Relaxed surfaces of Cs2AgAlCl6 (Fm-3m)

Miller indices refer to the conventional cell with roughly a = 10.1 Å. A slab's termination, or an adsorbate's site, needn't be the most stable one. Unless it was free, the lattice is the bulk crystal's, which may come from another functional.

A (210) slab (5 Ag, 5 Al, 30 Cl and 10 Cs atoms), relaxed in r2SCAN with the first 16 atoms held:
50
Lattice="10.2336 0 0 -5.1168 11.4415 0 0 0 27.8215" pbc="T T F"
Cl 5.117 10.205 11.807
Cl 0 6.681 12.675
Cs 2.558 1.144 12.767
Cs 7.675 1.144 12.767
Cl 5.117 7.049 12.859
Cl 0 3.525 13.727
Cl -2.764 9.153 13.911
Ag 0 9.153 13.911
Cl 2.764 9.153 13.911
Al 5.117 9.153 13.911
Cl 5.117 3.34 14.095
Cl 5.117 11.257 14.963
Cl 5.117 0.184 15.147
Cs -2.558 5.721 15.055
Cs 2.558 5.721 15.055
Cl 5.117 8.101 16.015
Cl 0.188 9.793 7.59
Cs 7.832 3.361 8.298
Cl 5.399 5.819 8.457
Cl -2.911 10.654 8.531
Cl 4.548 1.754 8.904
Al -0.786 11.074 8.959
Cl 7.833 0.1 9.251
Ag 0.017 0.053 9.387
Cl 0.117 5.596 9.604
Ag 3.944 4.906 10.043
Cs 2.475 8.213 10.346
Cs -2.715 7.665 10.511
Cl 0.191 2.454 10.56
Cl -0.402 10.386 11.004
Al -0.014 4.498 11.627
Cl 7.922 4.453 11.58
Cl 2.425 4.535 11.821
Cl 2.692 2.33 16.001
Al 5.131 2.367 16.194
Cl 7.428 2.412 16.241
Cl 0.402 7.92 16.818
Cl 4.926 4.411 17.262
Cs 2.715 10.641 17.31
Cs -2.475 10.094 17.475
Ag 1.173 1.959 17.778
Cl 5 1.269 18.217
Ag 5.1 6.812 18.434
Cl -2.716 6.765 18.571
Cl 0.569 5.111 18.917
Al 0.786 7.233 18.863
Cl 2.911 7.652 19.291
Cl -0.282 1.046 19.364
Cs 7.518 3.504 19.524
Cl -0.188 8.514 20.231

A (210) slab (5 Ag, 5 Al, 30 Cl and 10 Cs atoms), relaxed in r2SCAN with the first 20 atoms held:
50
Lattice="10.2336 0 0 -5.1168 11.4415 0 0 0 28.6895" pbc="T T F"
Cl 5.117 11.257 12.582
Cs -2.558 5.721 12.675
Cs 2.558 5.721 12.675
Cl 5.117 0.184 12.767
Cl 5.117 8.101 13.635
Ag 0 2.288 13.819
Cl 2.764 2.288 13.819
Al 5.117 2.288 13.819
Cl 7.469 2.288 13.819
Cl 0 7.917 14.003
Cl 5.117 4.392 14.871
Cs -2.558 10.297 14.963
Cs 2.558 10.297 14.963
Cl 0 4.761 15.055
Cl 5.117 1.236 15.923
Cl -2.353 6.865 16.107
Al 0 6.865 16.107
Cl 2.353 6.865 16.107
Ag 5.117 6.865 16.107
Cl 0 1.052 16.291
Cl 0 3.051 7.794
Cl 2.507 4.472 9.323
Cl 7.727 4.472 9.323
Al 0 4.491 9.371
Ag 5.117 4.78 9.436
Cl 5.117 10.243 9.496
Cl 0 6.638 9.683
Cs 2.487 1.096 10.363
Cs 7.747 1.096 10.363
Cl 5.117 7.124 10.547
Cl 0 3.487 11.356
Ag 0 8.946 11.546
Cl -2.623 9.193 11.546
Cl 2.623 9.193 11.546
Al 5.117 9.183 11.46
Cl 5.117 3.275 11.711
Cl 0 8.962 17.158
Cs 2.54 3.46 17.278
Cs 7.694 3.46 17.278
Cl 5.117 9.484 17.318
Cl 0 5.867 18.208
Ag 0 11.415 18.253
Cl 2.575 0.033 18.481
Cl 7.659 0.033 18.481
Al 0 0.063 18.495
Cl 5.117 5.751 18.469
Cs -2.696 8.041 19.333
Cs 2.696 8.041 19.333
Cl 0 2.077 19.397
Cl 5.117 10.361 20.432

A (111) slab (6 Ag, 6 Al, 36 Cl and 12 Cs atoms), relaxed in r2SCAN with the first 32 atoms held:
60
Lattice="7.2362 0 0 0 12.5335 0 0 0 34.1051" pbc="T T F"
Ag 0 0 12.502
Ag 3.618 6.267 12.502
Cs 0 4.178 13.98
Cs 3.618 10.445 13.98
Cl 1.955 1.128 14.098
Cl 5.282 1.128 14.098
Cl 3.618 4.01 14.098
Cl 1.664 7.395 14.098
Cl 5.573 7.395 14.098
Cl 0 10.277 14.098
Al 3.618 2.089 15.457
Al 0 8.356 15.457
Cl 3.618 0.168 16.815
Cl 1.955 3.049 16.815
Cl 5.282 3.049 16.815
Cl 0 6.435 16.815
Cl 1.664 9.316 16.815
Cl 5.573 9.316 16.815
Cs 0 0 16.934
Cs 3.618 6.267 16.934
Ag 0 4.178 18.411
Ag 3.618 10.445 18.411
Cs 3.618 2.089 19.888
Cs 0 8.356 19.888
Cl 0 1.921 20.007
Cl 1.955 5.306 20.007
Cl 5.282 5.306 20.007
Cl 3.618 8.188 20.007
Cl 1.664 11.573 20.007
Cl 5.573 11.573 20.007
Al 0 0 21.365
Al 3.618 6.267 21.365
Cl 3.597 10.127 7.695
Cl 7.175 3.438 8.041
Cl 7.182 6.914 8.173
Al 7.209 5.107 9.299
Al 3.628 10.354 9.76
Cl 5.356 11.41 10.519
Cl 1.92 11.411 10.564
Cl 1.713 5.235 10.664
Cl 5.518 5.226 10.729
Cs 3.627 2.135 10.844
Cl 3.636 8.431 10.807
Cs 0.015 8.484 11.112
Cl 0.013 2.059 11.19
Cl 5.595 1.011 22.702
Cl 3.623 4.282 22.687
Cl 2.002 7.179 22.72
Cl 5.275 7.175 22.719
Cl 0.042 10.722 22.748
Cl 1.684 1.033 22.788
Cs 7.226 4.284 22.786
Cs 3.658 10.346 22.776
Ag 3.503 2.017 24.194
Ag 6.452 7.992 25.569
Cs 3.616 5.865 25.75
Cs 6.938 0.171 25.751
Cl 0.167 5.856 25.914
Cl 5.084 9.886 25.922
Cl 4.396 2.443 26.368

A (311) slab (8 Ag, 8 Al, 48 Cl and 16 Cs atoms), relaxed in r2SCAN with the first 22 atoms held:
80
Lattice="12.5335 0 0 4.1778 13.8564 0 0 0 28.7222" pbc="T T F"
Al 10.445 0.63 12.818
Al 12.534 7.558 12.818
Cl 12.365 1.788 13.528
Cl 13.494 5.531 13.528
Cl 14.454 8.716 13.528
Cl 15.583 12.459 13.528
Cs 6.267 1.89 13.59
Cs 8.356 8.818 13.59
Cl 7.227 5.379 13.776
Cl 9.316 12.307 13.776
Ag 2.089 3.149 14.361
Ag 4.178 10.077 14.361
Cl 9.484 0.919 14.946
Cl 11.573 7.848 14.946
Cs 10.445 4.409 15.132
Cs 12.534 11.337 15.132
Cl 3.217 0.767 15.195
Cl 4.346 4.51 15.195
Cl 5.306 7.696 15.195
Cl 6.435 11.438 15.195
Al 6.267 5.669 15.904
Al 8.356 12.597 15.904
Cl 9.672 4.62 8.43
Cl 1.986 1.859 8.647
Cl 3.758 4.459 8.608
Cl 4.815 8.075 8.614
Cl 4.804 11.217 8.613
Ag 5.691 13.404 8.658
Cl 11.4 11.704 9.026
Cs 8.379 1.234 9.055
Cs 10.483 8.209 9.062
Cl 4.836 0.632 9.589
Cl 7.849 10.666 9.569
Al 4.012 2.658 9.748
Al 6.043 9.434 9.736
Ag 7.77 5.228 9.81
Cs 12.318 3.904 10.499
Cs 14.401 10.724 10.484
Cl 6.092 3.445 10.572
Cl 7.337 7.632 10.559
Cl 11.421 0.295 10.715
Cl 13.508 7.312 10.717
Ag 10.407 11.963 11.287
Cl 3.037 2.799 11.745
Cl 5.156 9.87 11.732
Cs 4.214 6.292 11.956
Cl 9.499 2.597 12.135
Cl 10.636 6.448 12.106
Cs 6.26 13.236 12.13
Cl 11.55 9.618 12.154
Cl 12.698 13.324 12.173
Cl 10.281 13.759 16.55
Cl 7.25 3.608 16.568
Cl 8.165 6.779 16.616
Cl 9.302 10.63 16.587
Cs 4.184 13.847 16.592
Cs 14.586 6.935 16.766
Cl 1.11 3.357 16.991
Cl 3.23 10.428 16.977
Ag 8.393 1.263 17.435
Cl 5.293 5.915 18.005
Cl 7.379 12.932 18.007
Cs 4.4 2.502 18.238
Cl 11.463 5.595 18.163
Cs 6.482 9.323 18.224
Cl 12.708 9.781 18.151
Ag 11.03 7.998 18.912
Al 12.757 3.793 18.986
Al 14.788 10.569 18.974
Cl 13.964 12.594 19.133
Cl 10.951 2.561 19.154
Cl 7.401 1.523 19.696
Cs 8.317 5.017 19.66
Cs 10.421 11.992 19.667
Cl 1.463 2.01 20.109
Cl 13.986 5.152 20.108
Cl 15.042 8.768 20.114
Cl 4.28 11.367 20.075
Ag 4.754 13.679 20.064
Cl 9.129 8.607 20.292

A (100) slab (3 Ag, 3 Al, 18 Cl and 6 Cs atoms), relaxed in r2SCAN with the first 10 atoms held:
30
Lattice="7.2362 0 0 0 7.2362 0 0 0 29.3778" pbc="T T F"
Al 0 0 13.307
Cl 1.664 1.664 13.307
Cl 5.573 1.664 13.307
Ag 3.618 3.618 13.307
Cl 1.664 5.573 13.307
Cl 5.573 5.573 13.307
Cl 0 0 15.659
Cs 3.618 0 15.865
Cs 0 3.618 15.865
Cl 3.618 3.618 16.071
Cl 2.043 2.566 7.368
Cl 5.167 4.675 7.488
Cl 5.116 1.24 7.892
Ag 0.186 0.348 8.017
Al 3.949 3.091 8.155
Cl 1.825 5.884 8.231
Cl 3.743 3.335 10.347
Cs 0.146 3.746 10.458
Cs 3.628 7.051 10.781
Cl 7.218 0.037 11.011
Cl 1.96 1.96 18.412
Cl 5.276 1.96 18.412
Al 3.618 3.618 18.426
Cl 1.96 5.276 18.413
Cl 5.276 5.276 18.413
Ag 0 0 18.643
Cs 3.618 0 20.822
Cs 0 3.618 20.822
Cl 3.618 3.618 20.78
Cl 0 0 21.23
